Relaxed structures from a DFT study of these cases:
- tricarbonyl(trimethylenemethane)ruthenium adsorbed on a full inhibitor layer of butanethiol (bound by BuSH + OH* → C4H9S* + H2O; 5.2 per nm²) on amorphous InGaZnO4 with 6.9 OH per nm²
- the reaction [C4H9S]* + Ru(tmm)(CO)3 → [C4H9S]Ru(tmm)(CO)2* + CO (Ru(tmm)(CO)3 = tricarbonyl(trimethylenemethane)ruthenium) at a full inhibitor layer of butanethiol (bound by BuSH + OH* → C4H9S* + H2O; 5.2 per nm²) on amorphous InGaZnO4 with 6.9 OH per nm²
- the reaction O-H* + Ru(tmm)(CO)3 → O-Ru(CO)3(tmm·H)* (Ru(tmm)(CO)3 = tricarbonyl(trimethylenemethane)ruthenium) at a full inhibitor layer of butanethiol (bound by BuSH + OH* → C4H9S* + H2O; 5.2 per nm²) on amorphous InGaZnO4 with 6.9 OH per nm²
- the reaction Ru(tmm)(CO)3 → Ru(tmm)(CO)2* + CO (Ru(tmm)(CO)3 = tricarbonyl(trimethylenemethane)ruthenium) at a full inhibitor layer of butanethiol (bound by BuSH + OH* → C4H9S* + H2O; 5.2 per nm²) on amorphous InGaZnO4 with 6.9 OH per nm²
- tricarbonyl(trimethylenemethane)ruthenium adsorbed on a full inhibitor layer of butanethiol (bound by BuSH + OH* → C4H9S* + H2O; 5.2 per nm²), less one molecule per cell, on amorphous InGaZnO4 with 6.9 OH per nm²
- the reaction [C4H9S]* + Ru(tmm)(CO)3 → [C4H9S]Ru(tmm)(CO)2* + CO (Ru(tmm)(CO)3 = tricarbonyl(trimethylenemethane)ruthenium) at a full inhibitor layer of butanethiol (bound by BuSH + OH* → C4H9S* + H2O; 5.2 per nm²), less one molecule per cell, on amorphous InGaZnO4 with 6.9 OH per nm²
- the reaction O-H* + Ru(tmm)(CO)3 → O-Ru(CO)3(tmm·H)* (Ru(tmm)(CO)3 = tricarbonyl(trimethylenemethane)ruthenium) at a full inhibitor layer of butanethiol (bound by BuSH + OH* → C4H9S* + H2O; 5.2 per nm²), less one molecule per cell, on amorphous InGaZnO4 with 6.9 OH per nm²
- the reaction Ru(tmm)(CO)3 → Ru(tmm)(CO)2* + CO (Ru(tmm)(CO)3 = tricarbonyl(trimethylenemethane)ruthenium) at a full inhibitor layer of butanethiol (bound by BuSH + OH* → C4H9S* + H2O; 5.2 per nm²), less one molecule per cell, on amorphous InGaZnO4 with 6.9 OH per nm²

They can include metastable forms and reference structures, such as a clean host or a free molecule. Learned potentials proposed many of the starting structures, and made any amorphous part.

A slab (C31Ga12H68In12O52RuS6Zn12), relaxed in r2SCAN+rVV10 with the first 49 atoms held:
194
Lattice="10.829 0 0 0.3179 10.7511 0 0 0 35" pbc="T T F"
H 6.159 1.301 6.038
H 9.985 6.903 6
O 6.706 1.677 6.732
H 1.831 8.44 6.737
O 10.09 6.826 6.95
O 8.868 9.608 7.05
H 6.772 5.285 7.134
O 2.513 8.651 7.381
H 3.297 10.146 7.561
Zn 3.717 7.121 7.902
Zn 6.086 3.032 8.03
O 6.423 4.947 7.963
O 2.601 5.678 8.016
In 7.698 0.346 8.124
Zn 0.766 6.134 8.088
Ga 9.493 8.29 8.071
O 3.888 10.652 8.162
O 5.386 7.717 8.442
O 4.489 2.702 9.114
O 0.259 7.92 9.051
O 1.716 3.176 9.243
Zn 1.709 9.127 9.236
Ga 4.83 9.322 9.173
O 7.258 2.042 9.269
In 2.622 1.39 9.402
H 9.552 5.044 9.396
O 10.501 5.272 9.447
O 6.345 10.305 9.376
O 8.415 7.617 9.45
In 3.377 4.463 9.578
In 6.727 6.307 9.645
O 9.246 10.389 9.787
O 0.994 0.127 9.881
O 3.435 8.629 10.243
In 5.629 1.426 10.6
O 8.09 4.944 10.619
O 4.987 5.459 10.582
Ga 10.218 0.599 10.681
O 9.913 2.411 10.734
Zn 8.079 2.971 10.749
In 10.23 7.105 10.838
In 7.68 9.351 10.783
In 0.573 3.853 10.89
O 3.678 0.929 11.12
O 2.184 5.177 11.183
Zn 4.381 7.154 11.381
O 6.287 7.765 11.385
O 6.467 2.804 11.964
Zn 2.419 8.977 11.968
O 0.613 8.486 11.755
O 6.638 0.128 11.962
O 10.368 5.416 12.197
Zn 5.679 4.578 12.311
O 8.813 8.273 12.3
O 1.541 2.386 12.421
O 10.025 0.289 12.529
Ga 8.656 4.888 12.61
Ga 2.964 1.232 12.774
O 3.359 7.461 12.961
Ga 10.284 9.263 12.981
Ga 7.141 7.609 13.136
In 2.424 5.532 13.2
O 7.089 5.744 13.15
O 8.755 3.068 13.385
O 2.731 10.301 13.354
In 6.655 1.39 13.562
In 10.664 2.114 13.602
O 4.197 4.554 13.639
O 4.428 1.612 13.838
O 5.955 8.799 14.006
Zn 4.064 8.861 14.2
H 0.936 7.315 14.483
O 11.074 8.81 14.547
O 1.235 6.377 14.667
Ga 4.559 3.186 14.823
O 0.604 3.69 14.857
O 8.995 5.151 14.897
O 8.162 7.952 14.93
O 7.624 0.165 14.976
O 6.427 3.027 14.973
Zn 1.592 10.158 15.058
Ga 8.181 3.5 15.211
O 0.14 0.933 15.346
Ga 7.02 9.373 15.42
Ga 10.819 5.312 15.586
Ga 8.263 6.469 16.004
Zn 9.008 0.699 16.228
Zn 10.166 8.52 16.183
H 2.677 7.085 16.337
S 3.343 9.423 16.299
O 9.102 2.598 16.471
In 0.537 2.58 16.742
S 3.371 2.745 16.659
O 9.957 6.728 16.693
H 6.206 0.931 17.034
C 3.148 7.751 17.058
H 4.182 7.432 17.222
O 0.582 4.693 17.277
H 4.252 4.901 17.308
S 6.72 5.635 17.304
S 6.5 9.299 17.563
S 10.394 10.067 17.746
C 3.584 4.184 17.782
C 5.9 0.346 17.904
H 2.605 4.648 17.88
H 4.822 0.473 18.008
H 10.885 5.128 17.956
H 1.334 7.982 18.198
C 2.391 7.756 18.372
H 8.545 6.391 18.723
H 2.424 6.725 18.745
C 7.608 5.862 18.909
H 7.731 0.685 18.972
H 5.133 3.314 18.965
H 8.552 3.926 18.998
H 8.577 9.136 19.039
C 6.656 0.808 19.14
S 0.755 1.816 19.074
C 4.137 3.736 19.118
H 6.496 1.885 19.243
H 10.086 8.227 19.204
C 9.651 9.232 19.207
H 2.682 9.73 19.169
C 2.961 8.702 19.422
H 4.056 8.659 19.387
H 3.519 2.922 19.513
H 6.974 6.51 19.515
H 1.587 4.038 19.647
H 6.917 3.962 19.604
C 7.852 4.529 19.59
H 4.84 5.683 19.727
H 10.706 3.862 20.026
H 4.085 0.363 20.11
C 0.845 3.357 20.059
C 4.195 4.887 20.116
H 3.198 5.331 20.199
H 6.602 9.776 20.271
C 6.231 0.107 20.427
H 9.185 0.184 20.514
C 9.98 9.95 20.502
H 11.054 10.146 20.56
C 2.478 8.361 20.824
C 4.833 0.495 20.894
H 1.388 8.282 20.862
C 8.347 4.684 21.023
H 9.304 5.218 21.03
H 9.132 2.665 21.127
H 6.952 0.337 21.219
H 4.806 1.543 21.202
H 2.882 7.401 21.157
O 5.817 7.709 21.301
H 2.174 2.498 21.508
C 1.198 2.998 21.496
H 5.679 4.072 21.478
C 4.657 4.455 21.499
H 2.778 9.122 21.55
H 7.646 5.319 21.58
H 8.466 8.917 21.641
C 8.489 3.33 21.711
H 10.054 8.176 21.723
C 9.535 9.143 21.718
H 4.837 10.643 21.749
H 7.517 2.837 21.802
H 0.481 2.259 21.874
H 4.019 3.66 21.891
H 1.916 4.959 22.04
H 4.623 5.282 22.211
C 1.22 4.207 22.427
H 0.233 4.682 22.428
C 5.594 7.805 22.42
H 8.914 3.421 22.713
H 8.96 0.085 23.045
C 9.82 9.887 23.015
H 10.886 10.113 23.106
H 2.605 3.38 23.876
C 1.608 3.831 23.85
H 9.528 9.305 23.89
H 6.414 5.281 23.955
O 2.231 7.479 24.142
H 8.018 7.129 24.218
C 3.363 7.641 24.183
H 0.909 3.099 24.264
Ru 5.261 7.871 24.297
H 1.614 4.702 24.508
C 5.261 9.777 24.481
O 4.98 0.161 24.618
C 5.801 5.734 24.724
C 7.37 7.544 24.981
H 4.971 5.138 25.082
C 6.393 6.7 25.594
H 7.774 8.37 25.552
C 5.484 7.367 26.472
H 4.648 6.811 26.877
H 5.85 8.187 27.078

A slab (C31Ga12H68In12O52RuS6Zn12), relaxed in r2SCAN+rVV10 with the first 49 atoms held:
194
Lattice="10.829 0 0 0.3179 10.7511 0 0 0 35" pbc="T T F"
H 6.159 1.301 6.038
H 9.985 6.903 6
O 6.706 1.677 6.732
H 1.831 8.44 6.737
O 10.09 6.826 6.95
O 8.868 9.608 7.05
H 6.772 5.285 7.134
O 2.513 8.651 7.381
H 3.297 10.146 7.561
Zn 3.717 7.121 7.902
Zn 6.086 3.032 8.03
O 6.423 4.947 7.963
O 2.601 5.678 8.016
In 7.698 0.346 8.124
Zn 0.766 6.134 8.088
Ga 9.493 8.29 8.071
O 3.888 10.652 8.162
O 5.386 7.717 8.442
O 4.489 2.702 9.114
O 0.259 7.92 9.051
O 1.716 3.176 9.243
Zn 1.709 9.127 9.236
Ga 4.83 9.322 9.173
O 7.258 2.042 9.269
In 2.622 1.39 9.402
H 9.552 5.044 9.396
O 10.501 5.272 9.447
O 6.345 10.305 9.376
O 8.415 7.617 9.45
In 3.377 4.463 9.578
In 6.727 6.307 9.645
O 9.246 10.389 9.787
O 0.994 0.127 9.881
O 3.435 8.629 10.243
In 5.629 1.426 10.6
O 8.09 4.944 10.619
O 4.987 5.459 10.582
Ga 10.218 0.599 10.681
O 9.913 2.411 10.734
Zn 8.079 2.971 10.749
In 10.23 7.105 10.838
In 7.68 9.351 10.783
In 0.573 3.853 10.89
O 3.678 0.929 11.12
O 2.184 5.177 11.183
Zn 4.381 7.154 11.381
O 6.287 7.765 11.385
O 6.467 2.804 11.964
Zn 2.419 8.977 11.968
O 0.607 8.493 11.758
O 6.64 0.131 11.961
O 10.357 5.421 12.194
Zn 5.663 4.574 12.314
O 8.806 8.277 12.31
O 1.55 2.372 12.394
O 10.015 0.299 12.525
Ga 8.641 4.896 12.588
Ga 2.972 1.229 12.777
O 3.361 7.454 12.96
Ga 10.275 9.276 12.979
O 7.077 5.74 13.142
Ga 7.136 7.605 13.145
In 2.411 5.519 13.208
O 8.757 3.085 13.374
O 2.748 10.295 13.355
In 6.652 1.389 13.564
In 10.668 2.131 13.569
O 4.19 4.55 13.655
O 4.428 1.619 13.854
O 5.96 8.819 14
Zn 4.067 8.842 14.207
H 0.913 7.381 14.431
O 1.201 6.438 14.607
O 11.058 8.853 14.553
Ga 4.566 3.19 14.845
O 0.631 3.754 14.763
O 8.964 5.166 14.926
O 7.657 0.164 14.959
O 6.438 3.027 14.994
O 8.134 7.916 14.952
Zn 1.61 10.171 15.057
Ga 8.198 3.496 15.199
O 0.194 0.976 15.313
Ga 7.04 9.376 15.412
Ga 10.808 5.363 15.526
Ga 8.245 6.46 16.073
Zn 9.063 0.718 16.19
Zn 10.153 8.531 16.19
S 3.343 9.402 16.311
O 9.162 2.614 16.439
H 2.43 7.154 16.395
In 0.615 2.647 16.669
S 3.412 2.729 16.709
O 9.961 6.744 16.695
H 6.177 0.927 16.899
H 4.062 7.286 17.085
C 3.064 7.737 17.061
O 0.711 4.778 17.156
H 4.317 4.831 17.483
S 6.803 5.62 17.5
S 6.519 9.337 17.553
S 10.441 10.104 17.716
C 5.886 0.387 17.802
H 4.806 0.5 17.911
C 3.61 4.116 17.9
H 0.246 5.216 17.875
H 2.632 4.586 17.957
C 2.483 7.789 18.461
H 1.543 8.352 18.455
H 2.227 6.756 18.73
H 7.687 0.739 18.931
H 8.784 5.978 18.852
C 6.615 0.953 19.006
H 6.526 2.044 18.956
C 7.72 6.166 19.009
S 0.823 2.14 19.061
H 7.573 7.244 19.097
H 8.62 9.32 19.101
H 10.059 8.297 19.211
C 9.706 9.332 19.211
H 9.254 2.416 19.288
H 5.142 3.49 19.285
C 4.057 3.634 19.27
H 10.062 3.974 19.295
H 3.615 9.416 19.309
H 4.392 7.852 19.438
H 3.591 2.67 19.497
C 3.421 8.357 19.517
C 10.124 2.949 19.677
H 4.083 5.617 20.113
H 7.365 4.386 20.17
C 6.066 0.47 20.343
H 4.979 0.61 20.341
C 3.641 4.64 20.336
H 2.556 4.774 20.267
C 7.226 5.47 20.261
H 9.421 0.325 20.447
H 6.153 5.645 20.378
H 6.554 10.142 20.45
H 0.417 10.207 20.432
C 10.161 10.068 20.457
C 2.86 8.194 20.923
H 2.611 7.15 21.13
H 1.948 8.782 21.057
C 10.107 2.971 21.2
H 6.502 2.297 21.413
H 9.032 5.777 21.392
C 6.678 1.222 21.516
H 1.347 3.388 21.521
H 9.13 3.351 21.525
H 0.348 4.825 21.453
C 7.964 6.003 21.487
H 7.882 7.093 21.498
H 7.758 1.072 21.566
H 10.182 1.946 21.578
O 2.586 0.79 21.704
C 4.015 4.202 21.744
H 10.165 8.324 21.712
H 3.578 8.519 21.677
C 9.752 9.339 21.731
C 0.385 3.797 21.836
H 5.094 4.076 21.846
H 8.662 9.227 21.758
H 3.549 3.242 21.982
H 6.251 0.909 22.471
H 3.69 4.931 22.492
C 3.002 0.351 22.674
H 7.482 4.362 22.835
C 7.431 5.454 22.804
H 6.388 5.742 22.949
C 10.221 10.056 22.991
H 0.474 10.216 22.97
H 9.429 0.285 23.09
O 6.319 8.806 23.178
C 0.295 3.803 23.355
H 8.003 5.84 23.65
C 5.439 9.408 23.599
H 0.338 2.781 23.744
H 10.183 4.242 23.696
H 1.111 4.371 23.807
H 9.986 9.479 23.888
Ru 3.992 10.42 24.331
H 4.554 2.386 24.404
C 2.773 8.95 24.448
O 2.049 8.068 24.532
C 4.844 1.487 24.935
H 5.909 1.31 25.023
H 2.237 1.997 25.153
C 2.577 1.104 25.661
C 3.972 0.959 25.936
H 1.861 0.627 26.32
C 4.677 10.439 26.466
H 5.731 10.224 26.59
H 4.004 9.931 27.146

A slab (C31Ga12H68In12O52RuS6Zn12), relaxed in r2SCAN+rVV10 with the first 49 atoms held:
194
Lattice="10.829 0 0 0.3179 10.7511 0 0 0 35" pbc="T T F"
H 6.159 1.301 6.038
H 9.985 6.903 6
O 6.706 1.677 6.732
H 1.831 8.44 6.737
O 10.09 6.826 6.95
O 8.868 9.608 7.05
H 6.772 5.285 7.134
O 2.513 8.651 7.381
H 3.297 10.146 7.561
Zn 3.717 7.121 7.902
Zn 6.086 3.032 8.03
O 6.423 4.947 7.963
O 2.601 5.678 8.016
In 7.698 0.346 8.124
Zn 0.766 6.134 8.088
Ga 9.493 8.29 8.071
O 3.888 10.652 8.162
O 5.386 7.717 8.442
O 4.489 2.702 9.114
O 0.259 7.92 9.051
O 1.716 3.176 9.243
Zn 1.709 9.127 9.236
Ga 4.83 9.322 9.173
O 7.258 2.042 9.269
In 2.622 1.39 9.402
H 9.552 5.044 9.396
O 10.501 5.272 9.447
O 6.345 10.305 9.376
O 8.415 7.617 9.45
In 3.377 4.463 9.578
In 6.727 6.307 9.645
O 9.246 10.389 9.787
O 0.994 0.127 9.881
O 3.435 8.629 10.243
In 5.629 1.426 10.6
O 8.09 4.944 10.619
O 4.987 5.459 10.582
Ga 10.218 0.599 10.681
O 9.913 2.411 10.734
Zn 8.079 2.971 10.749
In 10.23 7.105 10.838
In 7.68 9.351 10.783
In 0.573 3.853 10.89
O 3.678 0.929 11.12
O 2.184 5.177 11.183
Zn 4.381 7.154 11.381
O 6.287 7.765 11.385
O 6.467 2.804 11.964
Zn 2.419 8.977 11.968
O 0.612 8.488 11.752
O 6.635 0.125 11.965
O 10.369 5.417 12.195
Zn 5.678 4.578 12.313
O 8.812 8.274 12.303
O 1.54 2.379 12.415
O 10.02 0.289 12.528
Ga 8.658 4.89 12.615
Ga 2.964 1.229 12.774
O 3.359 7.459 12.96
Ga 10.285 9.264 12.979
Ga 7.138 7.613 13.134
In 2.422 5.529 13.2
O 7.088 5.748 13.152
O 8.752 3.065 13.385
O 2.732 10.297 13.357
In 6.652 1.389 13.563
In 10.661 2.116 13.596
O 4.196 4.554 13.641
O 4.425 1.612 13.84
O 5.954 8.792 14.017
Zn 4.059 8.85 14.207
H 0.94 7.327 14.48
O 11.074 8.814 14.545
O 1.24 6.389 14.664
Ga 4.557 3.186 14.826
O 0.618 3.698 14.839
O 9.005 5.154 14.87
O 8.171 7.964 14.937
O 7.609 0.171 14.994
O 6.426 3.029 14.969
Zn 1.59 10.161 15.062
Ga 8.177 3.509 15.212
O 0.142 0.941 15.343
Ga 7.015 9.373 15.432
Ga 10.824 5.317 15.57
Ga 8.263 6.462 15.984
Zn 9.005 0.713 16.23
Zn 10.137 8.517 16.167
S 3.339 9.421 16.304
H 2.633 7.096 16.38
O 9.111 2.612 16.466
In 0.549 2.589 16.729
S 3.378 2.733 16.668
O 9.952 6.721 16.684
H 6.108 0.898 17.041
C 3.127 7.762 17.086
H 4.158 7.426 17.236
O 0.594 4.702 17.259
H 4.277 4.87 17.343
S 6.735 5.567 17.26
S 6.498 9.272 17.576
S 10.392 10.063 17.727
C 3.579 4.168 17.797
C 5.862 0.31 17.928
H 2.607 4.652 17.864
H 10.893 5.136 17.935
H 4.786 0.406 18.082
H 1.337 8.039 18.252
C 2.392 7.795 18.412
H 8.591 6.26 18.669
H 2.412 6.767 18.794
H 7.729 0.694 18.916
C 7.62 5.8 18.865
H 5.066 3.263 19.036
H 8.449 3.82 19.038
C 6.66 0.807 19.123
S 0.757 1.852 19.072
H 8.588 9.177 19.075
H 6.49 1.885 19.209
C 4.08 3.718 19.154
H 10.086 8.248 19.224
C 9.667 9.26 19.216
H 2.718 9.77 19.193
H 7.024 6.51 19.438
C 2.996 8.741 19.444
H 4.089 8.69 19.381
H 3.426 2.93 19.542
H 6.808 3.971 19.619
H 1.503 4.106 19.627
C 7.774 4.481 19.596
H 4.81 5.662 19.731
C 0.773 3.408 20.034
H 10.619 3.881 19.966
C 4.144 4.888 20.129
H 4.134 0.344 20.234
H 3.155 5.353 20.184
H 6.672 9.801 20.311
C 6.299 0.134 20.444
H 9.281 0.26 20.457
C 10.052 10.015 20.473
H 0.302 10.192 20.479
H 1.46 8.335 20.928
C 2.549 8.412 20.863
C 4.921 0.521 20.97
C 8.257 4.669 21.029
H 9.214 5.203 21.028
O 5.828 7.634 21.121
H 7.053 0.391 21.195
H 4.892 1.582 21.232
H 9.048 2.66 21.201
H 2.963 7.455 21.194
H 2.084 2.612 21.535
C 1.101 3.095 21.488
H 5.598 4.101 21.537
C 4.577 4.487 21.53
H 7.551 5.319 21.559
H 2.868 9.179 21.574
H 7.421 2.84 21.846
C 8.392 3.337 21.756
H 10.129 8.301 21.783
H 8.571 9.106 21.758
C 9.651 9.288 21.751
H 0.388 2.358 21.875
H 3.93 3.703 21.93
H 4.983 10.703 21.868
H 1.786 5.08 21.976
H 4.534 5.332 22.22
H 10.924 4.803 22.328
C 5.944 7.737 22.256
C 1.085 4.338 22.374
H 8.8 3.455 22.763
H 9.262 0.333 22.961
C 10.057 10.101 22.974
H 0.31 10.256 22.99
H 8.486 6.392 23.489
C 1.431 4.028 23.824
H 6.447 5.054 23.778
H 2.435 3.605 23.906
H 9.774 9.611 23.908
Ru 6.131 7.874 24.147
O 6.615 0.075 24.186
H 0.733 3.299 24.244
C 6.627 9.724 24.162
C 8.189 6.986 24.345
H 1.393 4.926 24.445
C 4.266 8.134 24.486
C 6.184 5.68 24.622
H 8.933 7.671 24.73
O 3.149 8.252 24.704
H 5.344 5.346 25.219
C 7.206 6.463 25.24
C 6.753 7.374 26.244
H 7.46 8.077 26.667
H 5.931 7.078 26.884

A slab (C24Ga12H62In12O49S6Zn12), relaxed in r2SCAN+rVV10 with the first 49 atoms held:
177
Lattice="10.829 0 0 0.3179 10.7511 0 0 0 32.5" pbc="T T F"
H 6.159 1.301 6.038
H 9.985 6.903 6
O 6.706 1.677 6.732
H 1.831 8.44 6.737
O 10.09 6.826 6.95
O 8.868 9.608 7.05
H 6.772 5.285 7.134
O 2.513 8.651 7.381
H 3.297 10.146 7.561
Zn 3.717 7.121 7.902
Zn 6.086 3.032 8.03
O 6.423 4.947 7.963
O 2.601 5.678 8.016
In 7.698 0.346 8.124
Zn 0.766 6.134 8.088
Ga 9.493 8.29 8.071
O 3.888 10.652 8.162
O 5.386 7.717 8.442
O 4.489 2.702 9.114
O 0.259 7.92 9.051
O 1.716 3.176 9.243
Zn 1.709 9.127 9.236
Ga 4.83 9.322 9.173
O 7.258 2.042 9.269
In 2.622 1.39 9.402
H 9.552 5.044 9.396
O 10.501 5.272 9.447
O 6.345 10.305 9.376
O 8.415 7.617 9.45
In 3.377 4.463 9.578
In 6.727 6.307 9.645
O 9.246 10.389 9.787
O 0.994 0.127 9.881
O 3.435 8.629 10.243
In 5.629 1.426 10.6
O 8.09 4.944 10.619
O 4.987 5.459 10.582
Ga 10.218 0.599 10.681
O 9.913 2.411 10.734
Zn 8.079 2.971 10.749
In 10.23 7.105 10.838
In 7.68 9.351 10.783
In 0.573 3.853 10.89
O 3.678 0.929 11.12
O 2.184 5.177 11.183
Zn 4.381 7.154 11.381
O 6.287 7.765 11.385
O 6.467 2.804 11.964
Zn 2.419 8.977 11.968
O 0.61 8.495 11.742
O 6.626 0.121 11.966
O 10.37 5.422 12.196
Zn 5.678 4.578 12.315
O 8.81 8.274 12.309
O 1.541 2.387 12.42
O 10.016 0.292 12.528
Ga 8.656 4.893 12.597
Ga 2.961 1.231 12.774
O 3.356 7.46 12.959
Ga 10.287 9.266 12.977
Ga 7.141 7.61 13.136
In 2.42 5.53 13.202
O 7.094 5.747 13.154
O 8.761 3.08 13.374
O 2.731 10.299 13.353
In 6.633 1.382 13.567
In 10.662 2.117 13.6
O 4.197 4.56 13.639
O 4.419 1.617 13.844
O 5.955 8.775 14.026
Zn 4.059 8.85 14.206
H 0.939 7.313 14.488
O 11.081 8.805 14.537
O 1.237 6.375 14.673
Ga 4.559 3.195 14.827
O 0.607 3.692 14.856
O 8.993 5.156 14.908
O 7.588 0.171 14.997
O 6.428 3.034 14.964
O 8.18 7.965 14.966
Zn 1.583 10.16 15.062
Ga 8.183 3.502 15.196
O 0.13 0.934 15.337
Ga 7.009 9.365 15.444
Ga 10.819 5.311 15.596
Ga 8.264 6.463 16.026
Zn 10.117 8.514 16.145
Zn 8.983 0.713 16.234
S 3.333 9.429 16.298
H 2.62 7.107 16.369
O 9.1 2.607 16.465
In 0.543 2.572 16.735
S 3.387 2.762 16.67
O 9.965 6.722 16.704
H 6.08 0.9 17.072
C 3.118 7.769 17.076
H 4.148 7.429 17.225
O 0.575 4.678 17.285
H 4.22 4.949 17.271
S 6.708 5.66 17.327
S 6.46 9.267 17.577
S 10.365 10.058 17.712
C 3.583 4.221 17.769
C 5.815 0.298 17.944
H 2.594 4.66 17.879
H 10.872 5.112 17.96
H 4.736 0.393 18.079
H 1.336 8.079 18.241
C 2.383 7.803 18.401
H 8.514 6.439 18.759
H 2.373 6.771 18.771
H 5.187 3.431 18.934
H 8.627 3.961 18.925
C 7.606 5.859 18.931
H 7.661 0.642 18.979
S 0.817 1.774 19.046
H 8.555 9.134 19.019
C 4.178 3.816 19.102
C 6.59 0.768 19.164
H 10.064 8.221 19.17
C 9.631 9.226 19.178
H 2.776 9.761 19.19
H 6.431 1.846 19.264
H 4.098 8.627 19.404
C 3.006 8.721 19.446
H 3.6 2.987 19.524
H 7.007 3.907 19.557
H 1.638 3.999 19.631
C 7.916 4.512 19.554
H 4.802 5.806 19.64
H 6.95 6.453 19.572
C 0.905 3.307 20.042
H 10.762 3.803 20.018
C 4.213 4.99 20.075
H 3.199 5.388 20.183
H 4.036 0.442 20.267
H 6.477 9.753 20.321
C 6.182 0.088 20.47
H 9.174 0.176 20.488
C 9.973 9.945 20.468
H 11.047 10.147 20.512
H 1.421 8.366 20.886
C 2.512 8.41 20.853
C 4.836 0.571 20.999
H 9.177 2.586 21.03
C 8.431 4.624 20.985
H 9.396 5.143 20.992
H 6.951 0.275 21.227
H 4.885 1.635 21.246
H 2.887 7.442 21.196
H 5.755 4.206 21.388
H 2.259 2.468 21.482
C 1.269 2.94 21.474
C 4.748 4.618 21.45
C 8.555 3.252 21.635
H 7.751 5.253 21.57
H 8.476 8.911 21.627
H 2.834 9.168 21.57
H 7.573 2.779 21.726
H 10.058 8.16 21.67
C 9.548 9.13 21.685
H 0.571 2.18 21.844
H 4.548 0.031 21.903
H 4.115 3.863 21.921
H 1.937 4.911 22.037
H 4.782 5.485 22.115
C 1.257 4.141 22.415
H 0.259 4.591 22.415
H 8.99 3.309 22.635
H 9.024 0.069 23.026
C 9.863 9.859 22.984
H 10.934 10.062 23.063
C 1.646 3.762 23.837
H 2.651 3.332 23.867
H 9.565 9.277 23.857
H 0.959 3.016 24.242
H 1.633 4.627 24.503
